Relaxed surfaces of Sc4AsSe3 (I4/mmm)

Miller indices refer to the conventional cell with roughly a = 5.5 Å, c = 11.0 Å. A slab's termination, or an adsorbate's site, needn't be the most stable one. Unless it was free, the lattice is the bulk crystal's, which may come from another functional.

A (001) slab (3 As, 12 Sc and 9 Se atoms), relaxed in r2SCAN with the first 8 atoms held:
24
Lattice="5.4591 0 0 0 5.4591 0 0 0 28.7185" pbc="T T F"
Sc 2.73 2.73 12.931
Se 2.73 0 13.047
Se 0 2.73 13.047
Sc 0 0 13.162
As 0 0 15.787
Sc 2.73 0 15.787
Sc 0 2.73 15.787
Se 2.73 2.73 15.787
Se 2.73 0 7.359
Se 0 2.73 7.359
Sc 0 0 7.828
Sc 2.73 2.73 7.789
Sc 2.73 0 10.196
Sc 0 2.73 10.196
As 2.73 2.73 10.337
Se 0 0 10.431
Sc 0 0 18.499
Se 2.73 0 18.469
Se 0 2.73 18.469
Sc 2.73 2.73 18.643
Sc 2.73 0 21.072
Sc 0 2.73 21.072
Se 0 0 21.349
As 2.73 2.73 21.421

A (301) slab (12 As, 48 Sc and 36 Se atoms), relaxed in r2SCAN:
96
Lattice="5.4591 0 0 0 33.3376 0 0 0 25.6708" pbc="T T F"
Se 0 5.597 7.281
Sc 2.73 5.772 7.69
Se 2.73 8.341 7.731
Se 0 24.944 7.722
Sc 0 8.251 8.111
Sc 2.73 25.198 8.072
As 0 10.92 8.218
As 2.73 27.724 8.206
Sc 2.73 10.9 8.548
Sc 0 27.572 8.518
Se 2.73 13.623 8.627
Se 0 30.329 8.672
Sc 0 13.436 8.996
Sc 2.73 30.212 9.037
Se 0 16.257 9.082
Se 2.73 32.978 9.124
Sc 2.73 16.195 9.504
Se 2.73 18.903 9.544
Se 0 2.24 9.628
Sc 0 32.89 9.56
Sc 2.73 2.258 10.001
Sc 0 4.963 9.991
Sc 0 18.934 9.954
As 0 21.553 10.028
As 2.73 4.922 10.126
Sc 2.73 21.505 10.35
Sc 0 24.166 10.391
Sc 2.73 7.596 10.459
Se 2.73 24.291 10.515
Se 0 7.679 10.651
Sc 0 10.415 10.996
Sc 2.73 27.055 10.97
Se 2.73 10.374 11.1
Se 0 27.045 11.058
Sc 2.73 13.184 11.398
Sc 0 29.87 11.465
Se 0 13.072 11.58
Se 2.73 29.744 11.576
Sc 0 15.786 11.871
Sc 2.73 32.474 11.925
As 2.73 15.756 12.03
As 0 32.457 12.073
Sc 2.73 18.386 12.302
Sc 0 1.759 12.433
Se 0 18.453 12.507
Se 2.73 1.82 12.561
Se 0 4.547 12.735
Sc 2.73 4.54 12.806
Se 2.73 21.148 12.936
Sc 0 21.155 12.864
Se 0 23.875 13.11
Se 2.73 7.243 13.164
Sc 2.73 23.937 13.238
Sc 0 7.31 13.369
As 0 9.94 13.641
As 2.73 26.576 13.597
Sc 0 26.559 13.746
Sc 2.73 9.91 13.8
Se 2.73 12.623 14.091
Se 0 29.289 14.095
Sc 2.73 29.163 14.206
Sc 0 12.511 14.273
Se 0 15.321 14.571
Se 2.73 31.988 14.613
Sc 2.73 15.281 14.675
Sc 0 31.978 14.701
Se 2.73 18.016 15.02
Se 0 1.405 15.156
Sc 0 18.1 15.211
Sc 2.73 1.53 15.279
Sc 0 4.191 15.32
As 0 20.773 15.545
As 2.73 4.142 15.642
Sc 2.73 6.762 15.717
Sc 2.73 20.733 15.68
Sc 0 23.437 15.67
Se 2.73 23.455 16.043
Se 0 6.792 16.126
Sc 2.73 26.143 16.111
Sc 0 9.501 16.167
Se 0 26.055 16.547
Se 2.73 9.439 16.589
Sc 0 28.821 16.634
Sc 2.73 12.26 16.675
Se 0 12.072 17.044
Se 2.73 28.704 16.999
Sc 0 14.796 17.123
Sc 2.73 31.461 17.153
As 2.73 14.775 17.453
As 0 31.309 17.464
Sc 0 0.497 17.599
Sc 2.73 17.445 17.56
Se 2.73 0.751 17.949
Se 0 17.355 17.94
Sc 0 19.924 17.981
Se 2.73 20.099 18.39

A (301) slab (6 As, 24 Sc and 18 Se atoms), relaxed in r2SCAN with the first 20 atoms held:
48
Lattice="5.4591 0 0 -2.7296 16.6688 0 0 0 25.222" pbc="T T F"
Sc 2.73 7.55 10.573
Se 0 7.664 10.591
Sc 0 10.368 11.04
Se 2.73 10.368 11.04
Se 0 13.071 11.489
Sc 2.73 13.185 11.508
Sc 0 15.775 11.938
As 2.73 15.775 11.938
Sc 0 1.696 12.368
Se 2.73 1.81 12.387
Se 0 4.513 12.835
Sc 2.73 4.513 12.835
Se 2.73 7.217 13.284
Sc 0 7.331 13.303
As 0 9.921 13.733
Sc 2.73 9.921 13.733
Sc 0 12.51 14.163
Se 2.73 12.624 14.182
Se 0 15.328 14.631
Sc 2.73 15.328 14.631
Se 0 5.553 7.315
Sc 2.73 5.713 7.722
Se 2.73 8.28 7.78
Sc 0 8.231 8.084
As 0 10.893 8.202
Sc 2.73 10.867 8.512
Se 2.73 13.599 8.651
Sc 0 13.415 8.946
Se 0 16.242 9.07
Sc 2.73 16.205 9.447
Se 0 2.226 9.547
Sc 2.73 2.264 9.859
Sc 0 4.922 10.053
As 2.73 4.908 10.165
Se 0 1.382 15.079
Sc 2.73 1.509 15.169
Sc 0 4.138 15.383
As 2.73 4.094 15.667
Sc 2.73 6.702 15.795
Se 0 6.773 16.131
Sc 0 9.493 16.23
Se 2.73 9.401 16.597
Sc 2.73 12.183 16.707
Se 0 12.073 17.021
Sc 0 14.817 17.161
As 2.73 14.689 17.444
Sc 0 0.542 17.544
Se 2.73 0.795 17.882
